Relaxed structures from a DFT study of an O vacancy holding one H in amorphous In-Sn-Zn oxide (In:Sn:Zn = 3:1:2)

They can include metastable forms and reference structures, such as a clean host or a free molecule. Learned potentials proposed many of the starting structures, and made any amorphous part.

A periodic cell (HIn30O84Sn10Zn20, charge +1), relaxed in r2SCAN:
145
Lattice="12.2567 0 0 0 12.2567 0 0 0 12.2567" pbc="T T T"
O 7.789 3.428 0.119
O 7.603 9.221 0.101
Zn 2.609 3.269 0.255
O 9.757 6.221 0.307
In 11.596 10.355 0.299
O 9.408 0.899 0.361
Zn 7.793 7.041 0.441
O 11.162 3.344 0.656
In 5.554 9.337 0.729
O 5.891 6.507 0.803
O 1.054 9.076 1.009
O 0.225 12.214 1.004
Sn 7.647 1.491 1.121
Sn 9.404 4.334 1.075
O 0.293 6.213 1.059
Sn 6.117 4.38 1.234
O 3.868 0.59 1.693
Zn 10.276 7.54 1.677
O 10.301 9.685 1.715
In 10.912 1.227 1.818
O 3.149 6.543 1.896
In 8.24 10.02 1.942
O 7.836 5.149 2.019
O 1.988 3.5 2.079
In 0.123 4.381 2.118
In 2.137 11.556 2.053
O 6.246 2.553 2.208
Sn 1.292 7.482 2.275
O 8.4 7.809 2.337
O 7.561 12.07 2.289
O 9.142 2.511 2.454
Zn 5.368 6.948 2.729
O 5.588 9.03 2.76
O 10.449 4.933 2.941
O 5.265 4.909 3
O 11.542 7.845 3.183
In 4.874 1.275 3.335
In 3.216 4.78 3.294
O 11.757 2.522 3.417
O 10.498 12.053 3.536
O 1.073 5.754 3.687
Zn 8.166 6.233 3.662
In 10.675 9.81 3.848
In 3.755 9.966 3.795
O 1.624 0.502 3.868
O 2.153 8.356 3.903
Zn 1.593 2.421 3.95
O 8.402 10.176 4.048
H 1.087 9.576 4.087
O 3.634 2.792 4.165
Sn 9.922 3.257 4.234
In 8.383 0.141 4.316
O 6.452 6.881 4.428
O 0.42 10.228 4.424
Zn 6.552 3.427 4.454
In 11.231 6.259 4.535
Zn 12.084 0.169 4.588
O 4.542 11.847 4.583
O 6.583 1.413 4.681
O 8.234 4.369 4.723
In 6.843 8.911 4.762
O 3.506 5.553 5.338
O 9.381 6.893 5.315
O 4.779 8.946 5.322
O 9.4 1.714 5.415
In 2.009 6.953 5.472
Zn 2.544 0.114 5.615
O 10.8 4.383 5.71
O 1.518 3.177 5.834
O 10.639 9.759 5.963
O 5.544 3.938 6.127
In 5.446 6.132 6.09
O 2.625 10.536 6.2
In 5.6 0.308 6.312
In 3.557 3.285 6.312
O 0.104 6.517 6.292
O 0.408 12.198 6.429
O 8.142 11.89 6.491
In 0.636 10.012 6.634
In 8.911 5.235 6.682
O 7.555 8.785 6.684
O 3.712 1.202 6.773
In 0.309 4.434 6.883
In 9.559 8.276 7.044
O 2.281 8.148 7.138
Sn 3.97 9.355 7.133
Zn 9.964 11.155 7.075
Sn 8.699 1.518 7.436
O 6.969 5.716 7.533
O 5.378 10.787 7.566
O 6.642 1.493 7.702
O 8.591 3.479 7.713
O 4.823 7.444 7.67
Zn 7.377 10.402 7.732
Zn 6.546 3.629 7.777
O 10.366 0.53 7.94
O 12.004 8.874 8.136
In 0.068 1.131 8.161
O 1.68 5.605 8.235
O 9.76 6.531 8.198
Zn 0.071 6.985 8.329
O 9.34 9.868 8.524
O 0.125 3.213 8.585
Zn 3.364 1.261 8.745
O 3.548 3.276 8.673
In 3.075 7.077 8.92
O 1.713 0.354 9.07
In 6.412 6.868 9.193
O 3.531 9.347 9.241
Zn 1.918 4.015 9.355
O 7.292 11.319 9.65
O 8.638 1.621 9.67
O 6.353 3.331 9.706
O 6.708 8.84 9.716
Zn 11.167 9.618 9.688
In 5.247 10.449 9.805
O 4.63 0.317 9.892
In 6.606 1.114 9.868
O 11.744 6.208 10.018
O 4.605 6.023 10.051
Zn 4.67 4.039 10.184
Zn 8.174 3.523 10.271
Sn 9.774 6.367 10.324
O 11.701 1.287 10.509
Sn 8.403 9.756 10.463
O 9.835 4.327 10.607
Zn 9.857 0.547 10.711
In 11.638 3.364 10.71
O 7.782 6.29 10.686
O 9.897 8.352 10.695
O 2.163 7.197 10.847
O 0.444 10.33 10.773
In 1.2 0.252 11.094
O 10.014 10.897 11.072
O 1.306 4.157 11.206
In 2.24 9.309 11.35
O 2.81 1.691 11.494
Zn 0.704 6.103 11.461
O 5.414 10.981 11.851
Sn 4.307 0.401 11.998
O 6.186 1.288 11.975
O 4.03 8.509 12.043
In 3.936 6.448 12.094
O 2.664 11.301 12.078
O 4.417 4.247 12.252

A periodic cell (HIn30O84Sn10Zn20, charge +1), relaxed in HSE06:
145
Lattice="12.2567 0 0 0 12.2567 0 0 0 12.2567" pbc="T T T"
O 7.672 9.269 0.097
Zn 2.606 3.289 0.244
O 7.778 3.367 0.153
O 3.71 8.554 0.233
O 9.658 6.157 0.269
Zn 7.814 7.013 0.336
In 11.491 10.43 0.343
O 9.455 0.905 0.399
In 5.595 9.14 0.527
O 11.105 3.418 0.644
O 5.871 6.934 0.665
O 0.042 6.317 1.042
O 0.893 9.113 1.048
Sn 7.678 1.411 1.141
Sn 9.343 4.321 1.144
O 0.211 12.228 1.067
Sn 6.083 4.223 1.237
O 2.777 6.304 1.643
Zn 10.294 7.505 1.642
O 3.902 0.546 1.699
O 10.237 9.68 1.76
In 10.919 1.23 1.871
O 7.702 5.176 1.952
In 8.136 9.918 2.033
O 1.913 3.477 2.062
In 0.086 4.443 2.064
In 2.136 11.565 2.053
O 6.245 2.47 2.195
Sn 1.206 7.489 2.229
O 8.412 7.728 2.347
O 7.645 12.051 2.349
O 9.129 2.541 2.476
Zn 5.783 7.004 2.639
O 5.145 5.112 2.741
O 5.817 9.163 2.66
O 10.383 4.958 2.953
In 3.174 4.815 3.194
O 11.525 7.842 3.221
In 4.88 1.292 3.333
O 11.745 2.572 3.382
In 3.907 9.932 3.533
O 10.549 12.026 3.586
O 1.009 5.741 3.657
Zn 8.234 6.204 3.692
O 2.233 8.296 3.777
O 1.618 0.502 3.929
Zn 1.565 2.436 3.909
In 10.696 9.768 3.865
O 3.646 2.826 4.095
H 1.169 9.585 4.085
O 8.41 10.132 4.115
Sn 9.967 3.26 4.247
In 8.469 0.082 4.351
O 6.503 6.897 4.466
O 0.481 10.153 4.498
In 11.236 6.263 4.561
O 4.538 11.852 4.554
Zn 12.153 0.015 4.674
O 6.605 1.301 4.707
O 8.273 4.37 4.729
Zn 6.806 3.19 4.838
In 6.857 8.92 4.865
O 4.775 9.044 5.231
O 3.512 5.534 5.26
O 9.38 1.743 5.414
In 2.026 6.949 5.38
O 9.393 6.869 5.352
Zn 2.756 0.042 5.468
O 10.822 4.38 5.72
O 1.523 3.176 5.806
O 10.662 9.668 5.961
In 5.441 6.081 6.051
In 3.549 3.281 6.24
O 5.542 3.907 6.162
In 5.593 0.292 6.33
O 0.16 6.493 6.269
O 2.606 10.708 6.49
O 8.307 11.893 6.509
O 12.238 11.981 6.592
O 3.747 1.234 6.742
In 8.939 5.243 6.713
In 0.696 9.919 6.697
O 7.549 8.776 6.777
In 0.347 4.436 6.866
O 2.297 8.188 6.999
In 9.56 8.298 7.067
Sn 3.987 9.379 7.059
Zn 10.221 11.224 7.074
Sn 8.706 1.501 7.476
O 6.964 5.712 7.513
O 5.452 10.769 7.492
O 8.545 3.456 7.633
O 4.806 7.424 7.572
O 6.666 1.449 7.704
Zn 7.512 10.484 7.717
Zn 6.547 3.638 7.838
O 10.319 0.593 8.149
In 0.032 1.139 8.217
O 1.691 5.654 8.243
O 9.802 6.543 8.182
O 12.067 8.835 8.21
Zn 0.052 6.943 8.355
O 9.402 9.896 8.531
O 0.143 3.231 8.565
Zn 3.369 1.301 8.727
O 3.537 3.318 8.658
In 3.062 7.154 8.884
O 1.702 0.442 9.094
In 6.394 6.912 9.132
O 3.617 9.308 9.139
Zn 1.906 4.053 9.348
O 7.305 11.307 9.627
O 8.58 1.653 9.729
O 6.315 3.311 9.737
Zn 11.174 9.606 9.719
In 5.269 10.473 9.703
O 6.682 8.825 9.814
O 4.632 0.325 9.879
In 6.594 1.104 9.887
O 11.729 6.157 10.05
Zn 4.661 4.122 10.145
O 4.577 6.116 10.058
Zn 8.13 3.531 10.342
Sn 9.76 6.34 10.295
O 9.822 4.314 10.458
Sn 8.413 9.759 10.464
O 11.72 1.356 10.572
O 7.767 6.244 10.579
Zn 9.871 0.582 10.703
In 11.63 3.435 10.713
O 9.872 8.324 10.678
O 2.13 7.29 10.801
O 0.393 10.39 10.832
In 1.199 0.299 11.113
O 9.987 10.914 11.082
O 1.309 4.198 11.22
O 2.856 1.684 11.539
Zn 0.711 6.161 11.488
In 2.113 9.332 11.487
O 5.293 10.853 11.761
Sn 4.308 0.33 12
O 6.223 1.145 12.008
In 3.891 6.515 12.107
O 2.606 11.335 12.102
O 4.482 4.294 12.225

A periodic cell (HIn30O84Sn10Zn20, charge +1), relaxed in r2SCAN:
145
Lattice="12.2567 0 0 0 12.2567 0 0 0 12.2567" pbc="T T T"
O 7.726 3.393 0.14
O 7.681 9.213 0.098
Zn 2.61 3.332 0.272
O 9.638 6.176 0.278
Zn 7.811 7.028 0.35
O 3.665 8.533 0.334
In 11.371 10.408 0.282
O 9.401 0.947 0.373
In 5.587 9.092 0.464
O 11.104 3.418 0.653
O 5.863 6.861 0.658
Sn 7.616 1.422 1.133
Sn 9.319 4.317 1.13
O 12.239 6.399 1.053
O 0.117 12.133 1.122
Sn 6.056 4.293 1.231
O 0.916 9.241 1.186
O 2.668 6.208 1.569
O 4.25 0.344 1.703
Zn 10.288 7.501 1.662
O 10.171 9.643 1.735
In 10.872 1.247 1.857
O 7.698 5.178 1.985
H 3.766 11.799 1.981
O 1.885 3.452 2.077
In 0.075 4.471 2.059
In 8.054 9.909 2.06
O 6.18 2.506 2.177
Sn 1.208 7.503 2.276
O 8.392 7.72 2.381
O 7.58 12.056 2.351
O 9.087 2.558 2.481
In 1.535 11.042 2.503
O 5.816 9.151 2.616
Zn 5.777 7.047 2.658
O 5.114 5.165 2.765
O 10.368 4.982 2.953
In 3.142 4.816 3.199
O 11.536 7.852 3.243
In 4.91 1.346 3.409
O 11.729 2.593 3.38
In 3.926 9.88 3.57
O 10.461 12.114 3.558
O 1.001 5.73 3.672
Zn 8.228 6.198 3.692
O 2.433 8.156 3.748
In 10.689 9.811 3.813
Zn 1.516 2.443 3.904
O 1.558 0.531 3.974
O 3.611 2.828 4.102
O 8.407 10.141 4.14
Sn 9.959 3.272 4.25
O 0.412 10.366 4.216
In 8.449 0.104 4.354
O 6.509 6.889 4.483
In 11.212 6.275 4.572
O 4.526 11.865 4.557
Zn 12.05 0.059 4.713
O 6.624 1.327 4.737
O 8.267 4.401 4.743
Zn 6.831 3.209 4.883
In 6.937 8.88 4.957
O 3.485 5.468 5.312
O 4.841 9.03 5.251
O 9.385 1.767 5.449
In 2.019 6.918 5.393
O 9.378 6.913 5.375
Zn 2.719 0.078 5.458
O 10.801 4.397 5.735
O 1.477 3.138 5.823
O 10.715 9.695 5.918
In 5.419 6.068 6.049
O 5.533 3.885 6.168
In 5.578 0.288 6.345
In 3.512 3.297 6.261
O 0.144 6.495 6.284
O 2.581 10.676 6.371
In 0.652 9.882 6.484
O 8.338 11.896 6.519
O 12.223 11.974 6.622
O 3.717 1.228 6.748
In 8.929 5.271 6.728
In 0.32 4.425 6.889
O 7.617 8.749 6.877
O 2.27 8.189 6.991
Sn 3.961 9.378 7.042
In 9.681 8.31 7.108
Zn 10.257 11.25 7.083
Sn 8.721 1.525 7.493
O 6.947 5.708 7.511
O 5.453 10.749 7.474
O 4.792 7.429 7.575
O 6.662 1.463 7.696
O 8.537 3.486 7.668
Zn 7.554 10.5 7.709
Zn 6.531 3.647 7.842
O 11.999 8.787 8.095
O 10.322 0.598 8.21
O 9.836 6.523 8.213
In 0.05 1.116 8.265
O 1.682 5.644 8.254
Zn 0.041 6.917 8.377
O 9.46 9.931 8.541
O 0.142 3.227 8.609
Zn 3.337 1.305 8.717
O 3.518 3.314 8.657
In 3.038 7.164 8.885
In 6.388 6.914 9.124
O 3.58 9.319 9.139
O 1.711 0.434 9.18
Zn 1.906 4.061 9.381
O 7.313 11.313 9.582
O 8.57 1.7 9.73
O 6.282 3.329 9.733
Zn 11.211 9.599 9.651
In 5.274 10.462 9.654
O 4.625 0.321 9.82
In 6.591 1.117 9.867
O 6.665 8.815 9.851
Zn 4.627 4.128 10.148
O 4.552 6.122 10.058
O 11.742 6.109 10.075
Zn 8.087 3.582 10.338
Sn 9.763 6.342 10.323
O 9.794 4.309 10.523
Sn 8.413 9.761 10.46
O 11.717 1.356 10.639
O 7.756 6.237 10.58
Zn 9.849 0.622 10.688
In 11.629 3.454 10.726
O 9.912 8.344 10.679
O 2.099 7.324 10.809
O 0.351 10.34 10.834
O 9.926 10.968 11.078
In 1.185 0.31 11.226
O 1.324 4.223 11.251
Zn 0.708 6.18 11.529
In 2.133 9.367 11.486
O 2.869 1.69 11.637
O 5.34 10.825 11.711
Sn 4.302 0.285 11.907
O 6.183 1.162 11.968
O 2.646 11.322 12.038
In 3.847 6.498 12.104
O 4.442 4.297 12.215

A periodic cell (HIn30O84Sn10Zn20, charge +1), relaxed in HSE06:
145
Lattice="12.2567 0 0 0 12.2567 0 0 0 12.2567" pbc="T T T"
O 7.663 9.248 0.089
O 7.739 3.383 0.154
Zn 2.606 3.341 0.261
O 9.616 6.145 0.268
Zn 7.804 7.036 0.309
In 11.348 10.442 0.303
O 9.42 0.949 0.396
O 3.661 8.547 0.386
In 5.576 9.127 0.5
O 11.076 3.454 0.646
O 5.863 6.93 0.642
Sn 7.628 1.404 1.126
O 12.233 6.405 1.056
Sn 6.054 4.246 1.238
Sn 9.301 4.319 1.168
O 0.903 9.233 1.233
O 0.106 12.126 1.162
O 2.649 6.208 1.556
O 4.29 0.306 1.692
Zn 10.285 7.479 1.661
O 10.18 9.643 1.751
In 10.862 1.232 1.895
In 0.06 4.479 2.047
O 7.665 5.171 1.982
H 3.742 11.81 1.964
O 1.869 3.47 2.073
In 8.075 9.901 2.05
O 6.178 2.466 2.15
Sn 1.195 7.487 2.292
O 7.616 12.053 2.346
O 8.386 7.713 2.363
O 9.084 2.57 2.487
Zn 5.816 7.03 2.633
O 5.819 9.174 2.635
In 1.511 11.031 2.555
O 5.093 5.163 2.713
O 10.357 4.986 2.96
In 3.137 4.822 3.18
O 11.524 7.838 3.256
In 4.91 1.333 3.4
O 11.709 2.603 3.368
In 3.909 9.88 3.565
O 10.454 12.109 3.58
O 0.99 5.726 3.659
Zn 8.234 6.199 3.705
O 2.414 8.139 3.751
In 10.684 9.79 3.832
Zn 1.512 2.444 3.892
O 1.532 0.536 4.003
O 3.622 2.824 4.074
O 8.403 10.131 4.126
O 0.392 10.36 4.242
Sn 9.956 3.276 4.253
In 8.449 0.09 4.356
O 6.501 6.892 4.477
In 11.223 6.265 4.583
O 4.514 11.879 4.558
Zn 12.036 0.043 4.747
O 6.615 1.307 4.736
O 8.274 4.393 4.749
Zn 6.866 3.175 4.947
In 6.907 8.892 4.916
O 4.829 9.047 5.24
O 3.503 5.472 5.279
O 9.361 1.773 5.43
In 2.036 6.909 5.393
O 9.39 6.887 5.376
Zn 2.72 0.071 5.466
O 10.811 4.386 5.734
O 1.502 3.182 5.804
O 10.72 9.664 5.931
In 5.431 6.061 6.045
In 3.525 3.295 6.224
O 5.532 3.888 6.18
In 5.558 0.294 6.345
O 0.167 6.471 6.274
O 2.58 10.668 6.381
In 0.658 9.886 6.509
O 8.365 11.896 6.516
O 3.717 1.247 6.748
In 8.939 5.263 6.734
O 12.214 11.961 6.657
O 7.608 8.774 6.818
In 0.328 4.422 6.887
O 2.285 8.181 6.975
Sn 3.966 9.371 7.027
In 9.635 8.31 7.087
Zn 10.261 11.233 7.112
Sn 8.72 1.513 7.48
O 6.957 5.712 7.507
O 5.451 10.758 7.453
O 8.524 3.465 7.62
O 4.794 7.406 7.555
O 6.673 1.442 7.688
Zn 7.546 10.502 7.697
Zn 6.54 3.65 7.854
O 12.052 8.823 8.124
O 10.323 0.624 8.201
O 9.824 6.544 8.197
In 0.04 1.121 8.282
O 1.687 5.671 8.268
Zn 0.06 6.946 8.365
O 9.455 9.914 8.537
O 0.143 3.227 8.597
Zn 3.345 1.328 8.726
O 3.52 3.331 8.679
In 3.053 7.181 8.894
In 6.387 6.915 9.116
O 3.628 9.307 9.085
O 1.705 0.472 9.188
Zn 1.894 4.073 9.37
In 5.283 10.459 9.634
O 7.311 11.31 9.579
O 8.568 1.69 9.728
O 6.298 3.321 9.74
Zn 11.211 9.563 9.68
O 4.636 0.328 9.822
O 6.694 8.822 9.792
In 6.598 1.111 9.86
Zn 4.65 4.147 10.148
O 4.561 6.145 10.069
O 11.737 6.188 10.078
Sn 9.763 6.345 10.304
Zn 8.11 3.565 10.358
O 9.822 4.319 10.418
Sn 8.407 9.763 10.45
O 7.764 6.244 10.556
Zn 9.85 0.621 10.7
O 11.728 1.357 10.657
In 11.62 3.444 10.739
O 9.877 8.34 10.681
O 2.126 7.348 10.83
O 0.337 10.325 10.888
O 9.912 10.962 11.084
In 1.2 0.309 11.222
O 1.298 4.221 11.244
Zn 0.714 6.192 11.52
In 2.096 9.358 11.592
O 2.879 1.675 11.673
O 5.31 10.802 11.679
Sn 4.311 0.273 11.899
O 6.209 1.119 11.963
O 2.649 11.324 12.009
In 3.865 6.526 12.123
O 4.464 4.308 12.217

A periodic cell (HIn30O84Sn10Zn20, charge +1), relaxed in r2SCAN:
145
Lattice="12.2567 0 0 0 12.2567 0 0 0 12.2567" pbc="T T T"
O 7.78 3.448 0.135
O 7.591 9.205 0.117
Zn 2.61 3.389 0.222
In 11.618 10.102 0.199
O 9.373 0.952 0.319
O 9.752 6.231 0.33
Zn 7.783 7.057 0.452
O 11.127 3.395 0.64
O 0.091 11.987 0.746
In 5.543 9.364 0.829
O 5.903 6.471 0.857
O 1.071 8.89 0.89
Sn 7.628 1.508 1.114
Sn 9.398 4.35 1.121
O 0.388 6.103 1.094
Sn 6.119 4.371 1.27
In 1.841 0.532 1.73
In 10.918 1.212 1.736
H 0.491 1.816 1.671
Zn 10.24 7.502 1.744
O 10.321 9.618 1.696
O 3.926 0.228 1.806
O 3.228 6.528 1.913
In 8.299 10.055 1.912
O 2.062 3.537 2.089
O 7.832 5.124 2.073
O 6.205 2.518 2.218
In 0.136 4.305 2.162
Sn 1.332 7.45 2.286
O 7.568 12.081 2.257
O 8.353 7.824 2.364
O 9.18 2.518 2.463
Zn 5.241 6.942 2.757
O 5.361 9.052 2.839
O 10.448 4.966 2.956
O 5.283 4.846 3.061
O 11.6 7.812 3.166
In 3.231 4.751 3.341
In 4.829 1.235 3.377
O 10.502 12.123 3.448
O 11.783 2.686 3.614
O 1.133 5.775 3.737
Zn 8.151 6.226 3.686
O 2.347 8.312 3.849
In 10.82 9.838 3.77
O 1.708 0.585 3.86
O 8.383 10.208 4.011
In 3.683 9.9 4.115
Zn 1.463 2.478 4.225
O 3.586 2.754 4.227
In 8.389 0.144 4.282
Sn 9.912 3.272 4.274
O 0.468 10.347 4.349
Zn 6.518 3.444 4.438
O 6.426 6.886 4.397
Zn 12.166 0.02 4.506
In 11.246 6.256 4.542
O 4.537 11.749 4.565
O 6.533 1.388 4.68
In 6.887 8.9 4.734
O 8.217 4.363 4.753
O 9.389 6.888 5.307
O 9.33 1.715 5.413
O 3.529 5.54 5.382
In 2.043 6.962 5.469
O 4.865 8.847 5.473
Zn 2.509 0.123 5.706
O 10.778 4.413 5.769
O 10.581 9.79 5.871
O 1.543 3.162 6.048
O 5.566 3.953 6.147
In 5.468 6.169 6.103
O 2.692 10.464 6.127
In 5.659 0.25 6.32
O 0.132 6.54 6.286
In 3.607 3.287 6.363
In 0.608 9.994 6.429
O 0.53 12.249 6.404
O 8.059 11.879 6.483
In 8.917 5.245 6.706
O 7.593 8.764 6.663
O 3.777 1.174 6.763
In 0.269 4.48 6.941
In 9.611 8.282 7.014
Zn 9.903 11.149 7.013
O 2.313 8.108 7.175
Sn 3.991 9.314 7.23
Sn 8.678 1.511 7.439
O 6.987 5.721 7.54
O 5.366 10.786 7.626
O 6.624 1.496 7.727
O 8.601 3.474 7.729
O 4.847 7.405 7.744
O 10.376 0.524 7.838
Zn 6.569 3.633 7.787
Zn 7.357 10.331 7.765
O 11.956 8.883 7.967
In 0.062 1.17 8.111
O 9.771 6.551 8.209
O 1.683 5.587 8.253
Zn 0.126 7.041 8.323
O 9.35 9.884 8.514
O 0.092 3.233 8.616
Zn 3.426 1.229 8.706
O 3.58 3.248 8.726
In 3.112 6.992 8.943
O 1.732 0.451 9.052
In 6.453 6.861 9.214
Zn 1.909 3.967 9.328
O 3.555 9.332 9.28
Zn 11.155 9.592 9.572
O 8.649 1.597 9.658
O 6.4 3.328 9.721
O 6.754 8.856 9.66
O 7.283 11.328 9.681
In 6.604 1.12 9.899
In 5.261 10.431 9.873
O 4.604 0.343 9.963
O 11.789 6.333 10.036
O 4.667 5.995 10.077
Zn 4.726 4.035 10.201
Zn 8.23 3.517 10.251
Sn 9.808 6.387 10.332
O 11.685 1.24 10.433
O 9.88 4.351 10.54
Sn 8.416 9.765 10.479
O 0.455 10.173 10.648
Zn 9.857 0.514 10.708
In 11.632 3.303 10.737
O 7.814 6.318 10.71
O 9.926 8.374 10.702
O 2.234 7.117 10.871
In 1.119 0.052 10.981
O 10.008 10.883 11.092
O 1.309 4.12 11.175
In 2.294 9.236 11.336
Zn 0.716 6.083 11.484
O 5.511 10.977 11.897
O 2.711 11.226 11.877
Sn 4.296 0.305 12.043
O 6.12 1.315 12.001
O 2.606 1.516 12.039
O 4.153 8.499 11.971
In 3.986 6.444 12.105
O 4.434 4.226 12.248

A periodic cell (HIn30O84Sn10Zn20, charge +1), relaxed in HSE06:
145
Lattice="12.2567 0 0 0 12.2567 0 0 0 12.2567" pbc="T T T"
O 7.582 9.227 0.132
Zn 2.604 3.394 0.225
O 7.78 3.453 0.15
In 11.625 10.125 0.231
O 9.381 0.989 0.334
O 9.729 6.204 0.327
Zn 7.788 7.051 0.439
O 11.106 3.431 0.635
O 5.912 6.458 0.846
In 5.543 9.373 0.826
O 0.104 12 0.756
O 1.067 8.892 0.913
Sn 7.626 1.509 1.115
O 0.381 6.119 1.092
Sn 9.383 4.346 1.154
Sn 6.114 4.369 1.279
H 0.464 1.843 1.644
In 1.835 0.572 1.724
Zn 10.249 7.476 1.75
O 10.337 9.622 1.72
O 3.913 0.253 1.79
In 10.906 1.22 1.761
O 3.211 6.522 1.899
In 8.317 10.037 1.922
O 2.039 3.549 2.098
In 0.119 4.323 2.146
O 7.818 5.113 2.089
O 6.205 2.513 2.211
O 7.611 12.084 2.25
Sn 1.337 7.443 2.289
O 8.369 7.818 2.354
O 9.183 2.537 2.471
Zn 5.249 6.943 2.749
O 5.349 9.053 2.825
O 5.263 4.86 3.037
O 10.446 4.978 2.967
O 11.605 7.804 3.179
In 3.227 4.758 3.331
In 4.814 1.236 3.367
O 10.504 12.116 3.454
O 11.766 2.702 3.602
O 1.138 5.786 3.728
Zn 8.147 6.226 3.694
O 1.688 0.609 3.841
O 2.348 8.313 3.846
In 10.844 9.822 3.782
O 8.342 10.204 4.007
In 3.688 9.886 4.118
Zn 1.452 2.501 4.205
O 3.6 2.758 4.211
In 8.391 0.129 4.279
Sn 9.915 3.276 4.281
O 6.423 6.893 4.41
O 0.465 10.348 4.38
Zn 12.17 0.018 4.513
Zn 6.549 3.397 4.478
In 11.252 6.254 4.553
O 4.474 11.762 4.56
O 6.51 1.349 4.672
In 6.882 8.897 4.75
O 8.226 4.354 4.762
O 9.398 6.87 5.318
O 9.303 1.717 5.39
O 3.543 5.556 5.358
In 2.054 6.962 5.46
O 4.879 8.881 5.475
Zn 2.521 0.105 5.683
O 10.787 4.409 5.774
O 10.571 9.766 5.871
O 1.564 3.215 6.014
In 5.474 6.146 6.101
O 2.691 10.445 6.145
O 5.558 3.942 6.154
In 5.635 0.25 6.321
In 3.61 3.273 6.343
O 0.153 6.525 6.277
O 0.541 -0.001 6.415
In 0.613 10.02 6.445
O 8.075 11.879 6.479
In 8.927 5.236 6.713
O 7.592 8.774 6.666
O 3.77 1.178 6.763
In 0.28 4.481 6.942
In 9.586 8.278 7.009
Zn 9.902 11.134 7.023
O 2.348 8.079 7.172
Sn 3.999 9.303 7.231
Sn 8.676 1.497 7.424
O 6.993 5.714 7.534
O 5.364 10.788 7.614
O 6.632 1.472 7.719
O 8.597 3.451 7.693
O 4.86 7.392 7.729
O 10.382 0.538 7.803
Zn 6.582 3.619 7.79
Zn 7.358 10.343 7.768
O 12.004 8.919 7.98
In 0.055 1.165 8.122
O 9.765 6.559 8.196
O 1.677 5.6 8.271
Zn 0.149 7.063 8.313
O 9.355 9.875 8.52
O 0.099 3.222 8.6
Zn 3.418 1.24 8.713
O 3.576 3.257 8.73
In 3.129 6.992 8.942
O 1.718 0.472 9.07
In 6.461 6.866 9.198
Zn 1.899 3.968 9.324
O 3.586 9.319 9.267
O 8.646 1.577 9.648
Zn 11.156 9.554 9.596
O 6.408 3.308 9.722
O 6.753 8.851 9.675
O 7.278 11.315 9.686
In 6.61 1.11 9.895
In 5.263 10.433 9.864
O 4.612 0.351 9.964
O 11.779 6.397 10.04
O 4.68 6.007 10.075
Zn 4.745 4.045 10.194
Zn 8.241 3.497 10.27
Sn 9.806 6.381 10.314
O 11.682 1.241 10.441
O 9.901 4.352 10.464
Sn 8.41 9.759 10.482
Zn 9.853 0.507 10.73
In 11.626 3.295 10.742
O 7.822 6.312 10.678
O 9.889 8.362 10.697
O 0.444 10.165 10.685
O 2.252 7.125 10.868
In 1.114 0.047 10.984
O 9.986 10.87 11.123
O 1.288 4.118 11.174
In 2.288 9.231 11.372
Zn 0.72 6.093 11.471
O 2.71 11.231 11.846
O 5.475 10.964 11.884
Sn 4.291 0.302 12.034
O 6.137 1.28 12.003
O 2.61 1.516 12.041
O 4.131 8.498 12.018
In 4 6.449 12.104
O 4.438 4.231 12.252
